Relaxed point defects in MgGa2S4 (R-3m)

Each is one defect in a periodic cell, named by the atoms that it adds and removes. Nearby atoms may have rearranged, and its site needn't be the most stable one. Unless it was free, the lattice is the bulk crystal's, which may come from another functional.

S in place of one Mg atom (Ga14Mg6S29, charge -1, atomic moments summing to 0.7 μB), loosely relaxed in r2SCAN+rVV10:
49
Lattice="-9.2376 3.2 0 -1.8475 9.6 0 -1.8475 -1.0667 -12.2241" pbc="T T T"
Mg -11.241 8.553 -12.169
Mg -7.538 2.039 -12.146
Mg -3.75 2.051 -12.095
Mg -5.534 5.228 -12.082
Mg -9.191 5.279 -12.063
Mg -7.371 8.473 -12.143
S -9.37 3.126 -10.864
S -11.115 6.379 -10.851
S -3.767 6.487 -10.88
S -9.279 9.514 -10.852
S -3.683 -0.061 -10.825
S -5.613 3.108 -10.8
S -7.388 6.354 -10.777
Ga -9.248 3.171 -8.717
Ga -11.084 6.381 -8.665
Ga -3.706 6.384 -8.732
Ga -9.243 9.576 -8.67
Ga -5.551 9.588 -8.677
Ga -5.538 3.175 -8.62
Ga -7.389 6.38 -8.601
S -7.401 2.098 -7.679
S -3.683 2.124 -7.652
S -9.252 5.305 -7.668
S -5.538 5.307 -7.652
S -11.099 8.511 -7.699
S -7.412 8.52 -7.654
S -3.701 8.503 -7.662
S -9.021 3.284 -4.665
S -5.371 3.292 -4.483
S -1.737 3.278 -4.542
S -7.133 6.537 -4.518
S -3.516 6.473 -4.502
S -9.085 9.628 -4.487
S -5.395 9.703 -4.478
Ga -9.033 5.445 -3.76
Ga -7.226 2.19 -3.564
Ga -3.558 2.203 -3.486
Ga -1.726 5.404 -3.493
Ga -3.474 8.731 -3.453
Ga -5.335 5.438 -3.438
Ga -7.212 8.625 -3.427
S -9.135 5.514 -1.523
S -4.29 8.014 -1.522
S -0.771 0.358 -1.433
S -9.387 11.71 -1.413
S -3.72 2.078 -1.304
S -5.622 5.176 -1.284
S -1.907 5.227 -1.319
S -7.529 8.533 -1.264

S in place of one Ga atom (Ga13Mg7S29, charge +1), relaxed in r2SCAN+rVV10:
49
Lattice="-9.2376 3.2 0 -1.8475 9.6 0 -1.8475 -1.0667 -12.2241" pbc="T T T"
Mg -10.928 2.213 -12.065
Mg -5.556 5.154 -12.063
Mg -7.533 8.625 -12.067
S -3.681 -0.043 -10.919
S -11.087 6.4 -10.885
S -7.365 6.425 -10.919
S -3.73 6.405 -10.915
S -5.531 3.074 -10.812
S -9.142 3.274 -10.813
S -9.345 9.645 -10.811
Ga -11.068 6.385 -8.701
Ga -7.373 6.39 -8.717
Ga -3.689 6.388 -8.713
Ga -5.521 9.577 -8.716
Ga -9.205 3.194 -8.63
Ga -5.526 3.16 -8.628
Ga -9.242 9.597 -8.629
S -3.659 2.089 -7.706
S -9.215 5.345 -7.704
S -5.538 5.321 -7.727
S -11.108 8.512 -7.706
S -7.37 8.515 -7.728
S -3.687 8.51 -7.717
S -7.378 2.118 -7.633
S -9.079 3.324 -4.595
S -3.723 6.212 -4.6
S -5.739 9.737 -4.647
S -5.556 3.192 -4.518
S -1.833 3.172 -4.511
S -7.372 6.464 -4.505
S -9.302 9.609 -4.509
Ga -7.422 8.599 -3.552
Ga -7.381 2.141 -3.543
Ga -3.711 2.139 -3.544
Ga -5.57 5.316 -3.54
Ga -1.878 5.286 -3.545
Ga -9.198 5.378 -3.537
S -3.674 8.529 -3.538
S -3.654 8.515 -1.641
S -3.68 2.094 -1.351
S -9.254 5.298 -1.35
S -1.884 5.37 -1.354
S -7.34 8.556 -1.36
S -5.527 5.353 -1.348
S -9.281 11.73 -1.35
Mg -5.549 3.195 -0.017
Mg -1.837 3.201 -0.018
Mg -7.403 6.416 -0.029
Mg -9.243 9.583 -0.018

Mg in place of one S atom (Ga14Mg8S27, charge +2), relaxed in r2SCAN+rVV10:
49
Lattice="-9.2376 3.2 0 -1.8475 9.6 0 -1.8475 -1.0667 -12.2241" pbc="T T T"
Mg -5.571 5.185 -12.114
Mg -10.699 2.133 -11.805
Mg -7.777 8.609 -11.844
S -3.675 -0.078 -11.077
S -5.521 3.08 -10.857
S -3.741 6.336 -10.897
S -11.044 6.417 -10.911
S -7.347 6.429 -10.892
S -9.501 9.767 -10.766
S -9.037 3.394 -10.748
Ga -5.52 9.551 -8.798
Ga -5.539 3.146 -8.665
Ga -3.69 6.334 -8.691
Ga -11.053 6.38 -8.72
Ga -7.379 6.362 -8.683
Ga -9.183 3.21 -8.56
Ga -9.272 9.605 -8.587
S -3.657 2.052 -7.796
S -7.357 8.526 -7.784
S -3.705 8.499 -7.786
S -5.543 5.285 -7.716
S -9.23 5.363 -7.662
S -11.111 8.482 -7.677
S -7.36 2.12 -7.6
S -9.235 3.199 -4.604
S -1.858 3.201 -4.557
S -3.703 6.412 -4.568
S -7.367 6.451 -4.554
S -5.573 9.599 -4.625
S -5.581 3.225 -4.549
S -9.256 9.631 -4.522
Ga -3.753 2.103 -3.696
Ga -9.197 5.324 -3.7
Ga -7.449 2.177 -3.574
Ga -1.872 5.335 -3.606
Ga -5.535 5.353 -3.593
Ga -7.379 8.599 -3.595
Ga -3.725 8.432 -3.364
Mg -1.83 0.529 -1.49
S -3.682 2.057 -1.435
S -9.238 5.273 -1.441
S -5.524 5.376 -1.387
S -1.909 5.404 -1.406
S -7.323 8.554 -1.379
S -9.285 11.755 -1.353
Mg -9.264 9.578 -0.09
Mg -5.546 3.252 -0.04
Mg -1.804 3.316 -0.03
Mg -7.361 6.454 -0.03

Mg in place of one S atom (Ga14Mg8S27, charge +4), relaxed in r2SCAN+rVV10:
49
Lattice="-9.2376 3.2 0 -1.8475 9.6 0 -1.8475 -1.0667 -12.2241" pbc="T T T"
Mg -10.884 2.323 -12.004
Mg -7.524 8.758 -12.005
S -3.639 -0.028 -10.871
S -11.118 6.451 -10.907
S -7.475 6.531 -10.889
S -9.093 3.355 -10.78
S -3.579 6.509 -10.827
S -9.37 9.687 -10.788
S -5.537 2.908 -10.734
Mg -5.54 5.215 -10.724
Ga -11.076 6.41 -8.724
Ga -7.479 6.519 -8.66
Ga -5.579 9.644 -8.675
Ga -9.1 3.298 -8.598
Ga -3.573 6.383 -8.609
Ga -9.265 9.634 -8.605
Ga -5.517 3.042 -8.528
S -5.549 5.337 -7.867
S -9.243 5.407 -7.657
S -7.382 8.591 -7.66
S -3.612 2.109 -7.633
S -11.067 8.5 -7.619
S -3.658 8.559 -7.614
S -7.399 2.123 -7.548
Ga -3.713 8.687 -5.158
S -9.123 3.322 -4.701
S -5.676 9.766 -4.738
S -5.564 3.214 -4.56
S -1.877 3.237 -4.591
S -7.447 6.451 -4.599
S -9.196 9.64 -4.585
S -3.726 6.539 -4.276
Ga -7.412 2.136 -3.575
Ga -5.757 5.282 -3.604
Ga -1.695 5.306 -3.619
Ga -9.3 5.379 -3.592
Ga -7.348 8.554 -3.601
Ga -3.697 2.206 -3.548
Mg -3.722 6.81 -1.803
S -3.689 2.15 -1.362
S -9.287 5.312 -1.4
S -5.568 5.381 -1.391
S -1.842 5.416 -1.404
S -7.179 8.577 -1.414
S -9.394 11.761 -1.38
Mg -9.151 9.602 -0.059
Mg -5.584 3.198 -0.032
Mg -1.834 3.214 -0.022
Mg -7.462 6.465 -0.048

Mg in place of one S atom (Ga14Mg8S27, charge -2), loosely relaxed in r2SCAN+rVV10:
49
Lattice="-9.2376 3.2 0 -1.8475 9.6 0 -1.8475 -1.0667 -12.2241" pbc="T T T"
Mg -3.676 2.085 -12.208
Mg -11.123 8.558 -12.199
Mg -5.508 5.353 -12.135
Mg -3.687 8.543 -12.061
Mg -7.376 8.558 -12.14
S -5.535 3.184 -10.966
S -9.195 3.225 -10.901
S -11.07 6.4 -10.95
S -7.401 6.403 -10.91
S -9.257 9.61 -10.942
S -3.701 0.028 -10.82
S -3.679 6.395 -10.798
Ga -5.52 3.194 -8.754
Ga -11.015 6.366 -8.725
Ga -7.377 6.429 -8.686
Ga -9.234 9.563 -8.717
Ga -9.406 3.02 -8.617
Ga -3.672 6.606 -8.487
Ga -5.284 9.554 -8.518
S -7.248 2.058 -7.791
S -3.682 2.284 -7.767
S -9.174 5.33 -7.793
S -5.63 5.257 -7.773
S -11.013 8.439 -7.774
S -7.438 8.544 -7.78
Mg -3.654 8.551 -6.814
S -9.337 3.167 -4.595
S -5.572 3.205 -4.61
S -1.886 3.237 -4.604
S -7.428 6.396 -4.616
S -3.723 6.479 -4.568
S -9.249 9.603 -4.61
S -5.512 9.575 -4.569
Ga -7.399 2.116 -3.595
Ga -3.719 2.167 -3.588
Ga -5.607 5.328 -3.591
Ga -9.294 5.369 -3.602
Ga -1.848 5.36 -3.579
Ga -7.429 8.508 -3.583
Ga -3.729 8.54 -3.422
S -3.704 2.123 -1.421
S -9.236 5.302 -1.439
S -1.862 5.329 -1.411
S -5.521 5.358 -1.427
S -7.39 8.548 -1.419
S -9.28 11.747 -1.431
S -3.686 8.55 -1.286
Mg -5.571 3.215 -0.014
Mg -7.383 6.387 -0.004

Mg in place of one S atom (Ga14Mg8S27, charge -4), loosely relaxed in r2SCAN+rVV10:
49
Lattice="-9.2376 3.2 0 -1.8475 9.6 0 -1.8475 -1.0667 -12.2241" pbc="T T T"
Mg -3.725 2.107 -12.163
Mg -9.27 5.317 -12.201
Mg -5.537 5.36 -12.196
Mg -11.134 8.528 -12.195
Mg -7.377 8.558 -12.166
Mg -11.046 2.178 -12.119
S -9.176 3.234 -10.879
S -5.574 3.2 -10.939
S -11.096 6.402 -10.879
S -7.407 6.408 -10.909
S -9.265 9.595 -10.902
S -3.7 0.003 -10.796
S -3.708 6.4 -10.832
Ga -5.567 3.171 -8.733
Ga -11.034 6.371 -8.665
Ga -7.416 6.392 -8.685
Ga -9.245 9.54 -8.682
Ga -9.501 2.961 -8.641
Ga -3.699 6.613 -8.548
Ga -5.261 9.527 -8.501
S -7.271 2.024 -7.758
S -3.714 2.267 -7.757
S -5.673 5.23 -7.764
S -9.203 5.309 -7.776
S -7.456 8.502 -7.774
S -11.055 8.451 -7.747
Mg -3.709 8.436 -6.768
S -9.638 2.879 -5.008
S -5.467 3.221 -4.559
S -1.71 3.147 -4.453
S -3.692 6.353 -4.522
S -7.274 6.552 -4.546
S -5.601 9.637 -4.492
S -9.265 9.711 -4.468
Ga -3.585 2.208 -3.556
Ga -5.521 5.334 -3.593
Ga -1.74 5.273 -3.564
Ga -7.537 2.747 -3.496
Ga -3.753 8.493 -3.539
Ga -7.492 8.633 -3.53
Ga -8.646 4.98 -3.389
S -3.72 2.129 -1.371
S -5.562 5.342 -1.404
S -1.889 5.319 -1.371
S -3.689 8.559 -1.372
S -9.295 11.696 -1.374
S -9.295 5.371 -1.312
S -7.4 8.544 -1.348
Mg -5.606 3.193 -0.02

Mg in place of one S atom (Ga14Mg8S27, charge +3, atomic moments summing to 0.7 μB), relaxed in r2SCAN+rVV10:
49
Lattice="-9.2376 3.2 0 -1.8475 9.6 0 -1.8475 -1.0667 -12.2241" pbc="T T T"
Mg -10.878 2.329 -12.031
Mg -7.554 8.767 -12.017
Mg -5.587 5.185 -10.958
S -3.657 -0.024 -10.929
S -11.126 6.46 -10.868
S -3.625 6.485 -10.893
S -9.081 3.365 -10.803
S -7.488 6.556 -10.841
S -9.382 9.707 -10.766
S -5.535 2.897 -10.699
Ga -11.071 6.418 -8.684
Ga -3.597 6.391 -8.679
Ga -5.578 9.651 -8.736
Ga -9.109 3.292 -8.623
Ga -7.441 6.504 -8.619
Ga -9.252 9.643 -8.582
Ga -5.517 3.09 -8.496
S -5.526 5.352 -7.813
S -3.668 8.578 -7.821
S -7.366 8.602 -7.657
S -3.617 2.099 -7.635
S -9.231 5.397 -7.648
S -11.088 8.528 -7.634
S -7.403 2.141 -7.54
Ga -3.699 8.642 -5.208
S -5.72 9.781 -4.668
S -1.839 3.171 -4.559
S -9.067 3.342 -4.608
S -5.565 3.188 -4.523
S -7.414 6.491 -4.546
S -9.244 9.618 -4.539
S -3.734 6.342 -4.346
Ga -7.409 2.133 -3.557
Ga -1.737 5.235 -3.607
Ga -5.733 5.253 -3.58
Ga -9.229 5.371 -3.556
Ga -7.36 8.601 -3.568
Ga -3.698 2.173 -3.539
Mg -3.709 6.795 -1.955
S -9.274 5.35 -1.363
S -1.845 5.436 -1.379
S -7.219 8.595 -1.372
S -9.351 11.767 -1.357
S -3.682 2.178 -1.346
S -5.561 5.437 -1.348
Mg -5.57 3.216 -0.031
Mg -1.835 3.234 -0.01
Mg -7.464 6.49 -0.011
Mg -9.161 9.613 -0.036

Mg in place of one S atom (Ga14Mg8S27, charge -1, atomic moments summing to 0.6 μB), relaxed in r2SCAN+rVV10:
49
Lattice="-9.2376 3.2 0 -1.8475 9.6 0 -1.8475 -1.0667 -12.2241" pbc="T T T"
Mg -7.386 8.536 -12.177
Mg -11.11 8.555 -12.193
Mg -5.502 5.342 -12.131
Mg -12.889 11.727 -12.113
S -3.672 0.012 -10.876
S -9.198 3.239 -10.887
S -5.523 3.166 -10.944
S -11.07 6.404 -10.931
S -7.39 6.399 -10.9
S -9.236 9.602 -10.929
S -3.681 6.402 -10.777
Ga -5.579 3.135 -8.74
Ga -11.046 6.424 -8.717
Ga -7.364 6.429 -8.692
Ga -9.245 9.578 -8.715
Ga -5.303 9.568 -8.654
Ga -9.486 3.215 -8.639
Ga -3.802 6.569 -8.494
S -7.387 2.084 -7.79
S -3.676 2.187 -7.772
S -7.361 8.575 -7.79
S -5.649 5.199 -7.745
S -9.189 5.431 -7.746
S -11.049 8.503 -7.749
Mg -3.629 8.524 -6.757
S -9.323 3.157 -4.592
S -5.559 3.19 -4.596
S -1.874 3.238 -4.6
S -7.411 6.383 -4.614
S -3.711 6.468 -4.555
S -9.236 9.596 -4.61
S -5.485 9.557 -4.58
Ga -7.389 2.103 -3.589
Ga -3.699 2.157 -3.59
Ga -5.598 5.315 -3.578
Ga -9.284 5.364 -3.606
Ga -1.833 5.357 -3.571
Ga -7.417 8.495 -3.593
Ga -3.712 8.529 -3.415
S -3.692 2.115 -1.42
S -9.228 5.3 -1.441
S -1.853 5.339 -1.4
S -5.515 5.351 -1.412
S -7.386 8.542 -1.425
S -9.256 11.737 -1.418
S -3.674 8.538 -1.28
Mg -5.553 3.21 -0.013
Mg -1.817 3.176 -0.019
Mg -7.382 6.394 -0.016

Mg in place of one S atom (Ga14Mg8S27, charge -3, atomic moments summing to 0.6 μB), loosely relaxed in r2SCAN+rVV10:
49
Lattice="-9.2376 3.2 0 -1.8475 9.6 0 -1.8475 -1.0667 -12.2241" pbc="T T T"
Mg -3.716 2.118 -12.207
Mg -11.024 2.161 -12.155
Mg -9.274 5.308 -12.212
Mg -5.534 5.348 -12.199
Mg -11.125 8.515 -12.189
Mg -7.386 8.534 -12.205
S -5.569 3.177 -10.922
S -11.102 6.393 -10.856
S -7.404 6.397 -10.9
S -9.246 9.579 -10.888
S -3.679 -0.008 -10.847
S -9.192 3.23 -10.843
S -3.709 6.393 -10.803
Ga -5.639 3.124 -8.724
Ga -11.075 6.425 -8.65
Ga -7.395 6.417 -8.69
Ga -9.238 9.566 -8.677
Ga -3.366 -0.008 -8.63
Ga -9.602 3.187 -8.632
Ga -3.794 6.547 -8.537
S -7.429 2.067 -7.756
S -7.348 8.555 -7.782
S -3.728 2.199 -7.745
S -5.682 5.191 -7.748
S -9.214 5.4 -7.722
S -11.051 8.499 -7.708
Mg -3.771 8.347 -6.688
S -9.617 2.883 -5.028
S -5.437 3.207 -4.553
S -7.274 6.542 -4.558
S -1.667 3.134 -4.458
S -3.681 6.343 -4.514
S -5.565 9.606 -4.507
S -9.245 9.73 -4.463
Ga -3.555 2.192 -3.567
Ga -5.529 5.323 -3.588
Ga -1.712 5.273 -3.568
Ga -7.514 2.745 -3.486
Ga -3.719 8.487 -3.533
Ga -7.475 8.625 -3.538
Ga -8.693 4.983 -3.436
S -3.715 2.117 -1.377
S -5.561 5.33 -1.392
S -1.882 5.322 -1.369
S -3.673 8.547 -1.364
S -9.273 11.686 -1.358
S -9.28 5.358 -1.324
S -7.394 8.529 -1.35
Mg -5.594 3.181 -0.016

Mg in place of one Ga atom (Ga13Mg8S28, charge -1), relaxed in r2SCAN+rVV10:
49
Lattice="-9.2376 3.2 0 -1.8475 9.6 0 -1.8475 -1.0667 -12.2241" pbc="T T T"
S -9.25 3.182 -10.864
S -5.541 3.221 -10.871
S -11.079 6.4 -10.866
S -9.21 9.588 -10.875
S -3.692 0.017 -10.837
S -7.399 6.388 -10.847
S -3.677 6.391 -10.836
Ga -9.22 3.184 -8.687
Ga -5.528 3.19 -8.695
Ga -11.063 6.388 -8.689
Ga -7.379 6.385 -8.678
Ga -3.678 6.387 -8.666
Ga -9.222 9.586 -8.701
Ga -5.528 9.598 -8.666
S -7.373 2.113 -7.701
S -3.681 2.137 -7.69
S -9.23 5.312 -7.689
S -5.537 5.315 -7.689
S -11.063 8.515 -7.693
S -7.384 8.518 -7.694
S -3.681 8.523 -7.677
S -9.122 3.277 -4.585
S -3.712 6.256 -4.586
S -5.688 9.685 -4.59
S -5.551 3.205 -4.504
S -1.826 3.163 -4.489
S -7.378 6.457 -4.497
S -9.303 9.617 -4.49
Mg -3.714 8.539 -3.655
Ga -3.72 2.12 -3.541
Ga -7.41 2.166 -3.536
Ga -9.198 5.318 -3.534
Ga -5.541 5.333 -3.542
Ga -1.904 5.305 -3.538
Ga -7.417 8.595 -3.537
S -3.698 2.133 -1.349
S -9.23 5.332 -1.343
S -5.543 5.327 -1.349
S -1.851 5.323 -1.347
S -7.397 8.539 -1.347
S -3.693 8.531 -1.334
S -9.237 11.735 -1.345
Mg -5.54 3.198 -0.008
Mg -1.85 3.199 -0.01
Mg -7.385 6.393 -0.011
Mg -3.692 6.453 -0.03
Mg -9.236 9.604 -0.011
Mg -5.492 9.571 -0.03
Mg -1.895 9.571 -0.023

Ga in place of one S atom (Ga15Mg7S27, charge +1), relaxed in r2SCAN+rVV10:
49
Lattice="-9.2376 3.2 0 -1.8475 9.6 0 -1.8475 -1.0667 -12.2241" pbc="T T T"
Mg -5.544 5.287 -12.107
Mg -7.486 8.499 -11.854
Mg -12.844 11.678 -11.817
S -5.545 3.124 -10.881
S -11.071 6.369 -10.935
S -3.694 0.016 -10.762
S -9.146 3.23 -10.819
S -7.401 6.323 -10.838
S -3.681 6.289 -10.82
S -9.34 9.632 -10.839
Ga -5.518 3.185 -8.69
Ga -11.057 6.409 -8.74
Ga -9.197 3.214 -8.623
Ga -7.373 6.396 -8.644
Ga -3.688 6.385 -8.627
Ga -9.242 9.612 -8.646
Ga -5.53 9.651 -8.573
S -7.352 2.13 -7.672
S -3.656 2.201 -7.671
S -5.543 5.312 -7.687
S -9.245 5.352 -7.69
S -11.07 8.512 -7.691
S -7.402 8.529 -7.692
S -3.666 8.529 -7.682
S -9.089 3.332 -4.796
S -5.714 9.729 -4.798
S -1.864 3.278 -4.556
S -3.709 6.504 -4.561
S -5.554 3.303 -4.503
S -7.373 6.5 -4.528
S -9.273 9.686 -4.509
Ga -3.706 8.789 -3.813
Ga -3.721 2.152 -3.676
Ga -9.231 5.371 -3.686
Ga -7.435 2.238 -3.57
Ga -5.529 5.441 -3.554
Ga -1.892 5.421 -3.573
Ga -7.391 8.644 -3.582
S -3.586 1.875 -1.461
S -9.385 5.124 -1.471
Ga -3.658 9.506 -1.509
S -5.494 5.342 -1.354
S -1.905 5.364 -1.375
S -7.285 8.51 -1.38
S -9.345 11.749 -1.359
Mg -9.217 9.555 -0.09
Mg -5.542 3.158 -0.047
Mg -1.857 3.195 -0.024
Mg -7.412 6.343 -0.048

Ga in place of one S atom (Ga15Mg7S27, charge +3), relaxed in r2SCAN+rVV10:
49
Lattice="-9.2376 3.2 0 -1.8475 9.6 0 -1.8475 -1.0667 -12.2241" pbc="T T T"
Mg -7.432 2.165 -12.183
Mg -3.653 2.245 -12.214
Mg -9.175 5.373 -12.17
Mg -5.572 5.137 -12.051
Mg -7.739 8.544 -11.861
Mg -12.603 11.667 -11.829
S -3.682 -0.087 -11.126
S -3.736 6.293 -10.879
S -11.038 6.393 -10.901
S -7.326 6.397 -10.85
S -5.535 3.031 -10.833
S -9.104 3.345 -10.75
S -9.466 9.715 -10.781
Ga -5.521 9.522 -8.81
Ga -3.685 6.316 -8.674
Ga -11.051 6.368 -8.704
Ga -5.536 3.13 -8.635
Ga -9.189 3.185 -8.556
Ga -7.369 6.337 -8.64
Ga -9.269 9.584 -8.592
S -3.652 2.021 -7.8
S -7.351 8.513 -7.781
S -3.715 8.482 -7.782
S -9.233 5.336 -7.655
S -5.528 5.264 -7.685
S -11.104 8.47 -7.668
S -7.366 2.097 -7.602
S -5.587 9.652 -4.653
S -9.21 3.244 -4.639
S -5.585 3.294 -4.553
S -1.867 3.288 -4.606
S -7.355 6.489 -4.57
S -3.708 6.525 -4.464
S -9.243 9.665 -4.525
Ga -9.216 5.404 -3.763
Ga -3.743 2.189 -3.748
Ga -7.415 2.196 -3.558
Ga -1.851 5.396 -3.567
Ga -7.395 8.612 -3.571
Ga -3.713 8.668 -3.615
Ga -5.555 5.406 -3.537
Ga -1.826 0.525 -1.612
S -3.625 2 -1.49
S -9.31 5.234 -1.502
S -1.914 5.389 -1.378
S -7.327 8.512 -1.372
S -9.278 11.741 -1.351
S -5.535 5.341 -1.344
Mg -9.259 9.557 -0.062

Ga in place of one S atom (Ga15Mg7S27, charge -1), relaxed in r2SCAN+rVV10:
49
Lattice="-9.2376 3.2 0 -1.8475 9.6 0 -1.8475 -1.0667 -12.2241" pbc="T T T"
Mg -9.224 5.322 -12.217
Mg -5.523 5.353 -12.206
Mg -11.106 8.534 -12.21
Mg -7.392 8.552 -12.204
Mg -3.693 8.536 -12.089
S -9.182 3.231 -10.85
S -5.539 3.201 -10.929
S -11.07 6.379 -10.898
S -7.379 6.422 -10.888
S -9.263 9.606 -10.9
S -3.747 0.035 -10.844
S -3.69 6.347 -10.821
Ga -5.525 3.19 -8.746
Ga -11.014 6.332 -8.708
Ga -7.35 6.468 -8.697
Ga -9.297 9.576 -8.709
Ga -9.118 3.217 -8.599
Ga -3.691 6.278 -8.563
Ga -5.613 9.678 -8.59
Ga -3.693 8.529 -7.93
S -7.26 2.073 -7.723
S -3.699 2.252 -7.715
S -5.629 5.247 -7.716
S -9.135 5.382 -7.713
S -11.044 8.405 -7.703
S -7.49 8.569 -7.712
S -9.261 3.202 -4.547
S -5.559 3.211 -4.537
S -1.855 3.211 -4.54
S -7.406 6.413 -4.536
S -3.704 6.431 -4.539
S -9.249 9.62 -4.54
S -5.542 9.599 -4.543
Ga -3.709 2.144 -3.554
Ga -5.561 5.345 -3.551
Ga -7.408 2.145 -3.533
Ga -9.256 5.338 -3.537
Ga -1.857 5.346 -3.549
Ga -7.408 8.543 -3.543
Ga -3.705 8.548 -3.504
S -3.71 2.134 -1.382
S -9.23 5.309 -1.364
S -1.852 5.324 -1.376
S -5.529 5.351 -1.38
S -7.396 8.539 -1.37
S -9.267 11.741 -1.359
S -3.685 8.554 -1.335
Mg -5.563 3.212 -0.006
Mg -1.841 3.176 -0.003

Ga in place of one S atom (Ga15Mg7S27, charge -3), loosely relaxed in r2SCAN+rVV10:
49
Lattice="-9.2376 3.2 0 -1.8475 9.6 0 -1.8475 -1.0667 -12.2241" pbc="T T T"
Mg -7.424 2.133 -12.178
Mg -3.696 2.108 -12.179
Mg -9.248 5.311 -12.173
Mg -11.105 8.542 -12.182
Mg -3.716 8.524 -12.156
S -3.72 0.003 -10.879
S -9.229 3.201 -10.871
S -5.547 3.216 -10.941
S -11.082 6.398 -10.893
S -7.385 6.41 -10.922
S -3.713 6.374 -10.899
S -9.231 9.585 -10.905
Ga -5.508 3.193 -8.734
Ga -11.026 6.381 -8.674
Ga -7.37 6.408 -8.698
Ga -9.22 9.563 -8.685
Ga -9.438 3.019 -8.593
Ga -3.689 6.676 -8.614
Ga -5.247 9.463 -8.591
S -7.278 2.081 -7.78
S -3.679 2.206 -7.776
S -9.173 5.331 -7.772
S -5.587 5.281 -7.786
S -11.049 8.48 -7.772
S -7.408 8.522 -7.772
Ga -3.651 8.504 -7.003
S -5.565 3.214 -4.556
S -9.183 3.272 -4.551
S -3.724 6.359 -4.577
S -5.626 9.662 -4.565
S -1.853 3.2 -4.536
S -7.397 6.454 -4.535
S -9.281 9.622 -4.542
Ga -3.711 8.559 -3.726
Ga -1.885 5.325 -3.55
Ga -7.398 2.156 -3.541
Ga -3.729 2.158 -3.546
Ga -5.562 5.337 -3.539
Ga -9.218 5.369 -3.527
Ga -7.431 8.58 -3.532
S -3.701 8.541 -1.513
S -3.715 2.152 -1.376
S -9.247 5.336 -1.359
S -5.571 5.324 -1.368
S -1.847 5.317 -1.379
S -7.407 8.533 -1.361
S -9.25 11.728 -1.373
Mg -3.689 6.433 -0.024
Mg -5.511 9.604 -0.004

Ga in place of one S atom (Ga15Mg7S27, charge +2, atomic moments summing to 0.6 μB), relaxed in r2SCAN+rVV10:
49
Lattice="-9.2376 3.2 0 -1.8475 9.6 0 -1.8475 -1.0667 -12.2241" pbc="T T T"
Mg -3.678 2.168 -12.221
Mg -9.22 5.317 -12.219
Mg -5.556 5.178 -12.067
Mg -7.602 8.524 -11.868
Mg -12.735 11.678 -11.831
S -3.687 -0.035 -10.902
S -3.712 6.291 -10.857
S -11.055 6.375 -10.916
S -7.36 6.354 -10.857
S -5.542 3.059 -10.85
S -9.125 3.28 -10.788
S -9.397 9.663 -10.81
Ga -5.522 3.165 -8.656
Ga -11.057 6.397 -8.72
Ga -7.367 6.388 -8.652
Ga -3.691 6.362 -8.656
Ga -5.525 9.603 -8.672
Ga -9.195 3.205 -8.592
Ga -9.25 9.602 -8.617
S -3.652 2.127 -7.712
S -5.54 5.299 -7.69
S -9.232 5.353 -7.686
S -11.09 8.503 -7.685
S -7.379 8.529 -7.719
S -3.686 8.509 -7.72
S -7.358 2.119 -7.641
S -9.144 3.283 -4.737
S -5.659 9.691 -4.738
S -1.868 3.288 -4.575
S -5.569 3.298 -4.521
S -7.366 6.494 -4.547
S -3.711 6.515 -4.521
S -9.261 9.672 -4.513
Ga -3.713 8.729 -3.768
Ga -3.729 2.171 -3.706
Ga -9.227 5.384 -3.729
Ga -7.426 2.213 -3.562
Ga -1.877 5.416 -3.56
Ga -7.396 8.625 -3.572
Ga -5.545 5.426 -3.543
Ga -3.655 9.834 -1.594
S -3.587 1.922 -1.472
S -9.354 5.175 -1.492
S -1.906 5.364 -1.368
S -7.304 8.511 -1.372
S -9.322 11.745 -1.354
S -5.514 5.333 -1.348
Mg -9.236 9.554 -0.068
Mg -5.569 3.183 -0.001

Ga in place of one S atom (Ga15Mg7S27, charge -2, atomic moments summing to 0.5 μB), relaxed in r2SCAN+rVV10:
49
Lattice="-9.2376 3.2 0 -1.8475 9.6 0 -1.8475 -1.0667 -12.2241" pbc="T T T"
Mg -7.417 2.141 -12.21
Mg -3.69 2.106 -12.209
Mg -9.232 5.318 -12.202
Mg -5.525 5.356 -12.218
Mg -11.109 8.538 -12.201
Mg -7.38 8.549 -12.207
Mg -3.699 8.534 -12.099
S -3.732 0.023 -10.853
S -9.198 3.22 -10.858
S -5.539 3.204 -10.94
S -11.074 6.387 -10.901
S -7.381 6.415 -10.907
S -3.696 6.359 -10.852
S -9.252 9.597 -10.907
Ga -5.514 3.185 -8.746
Ga -11.014 6.347 -8.697
Ga -7.354 6.434 -8.701
Ga -9.258 9.566 -8.702
Ga -9.269 3.115 -8.593
Ga -3.688 6.455 -8.58
Ga -5.433 9.579 -8.582
S -7.261 2.07 -7.757
S -5.605 5.255 -7.754
S -7.451 8.542 -7.751
S -3.687 2.232 -7.748
S -9.145 5.353 -7.75
S -11.046 8.432 -7.747
Ga -3.675 8.513 -7.401
S -9.246 3.228 -4.556
S -5.565 3.219 -4.555
S -3.713 6.421 -4.558
S -5.575 9.624 -4.558
S -1.862 3.212 -4.546
S -7.411 6.428 -4.545
S -9.26 9.632 -4.548
Ga -3.724 2.152 -3.557
Ga -5.566 5.35 -3.554
Ga -1.866 5.345 -3.559
Ga -3.716 8.561 -3.573
Ga -7.411 2.16 -3.541
Ga -9.251 5.351 -3.539
Ga -7.422 8.557 -3.545
S -3.714 2.141 -1.385
S -9.237 5.318 -1.367
S -5.544 5.343 -1.382
S -1.852 5.321 -1.386
S -7.4 8.538 -1.372
S -3.691 8.55 -1.393
S -9.264 11.74 -1.368
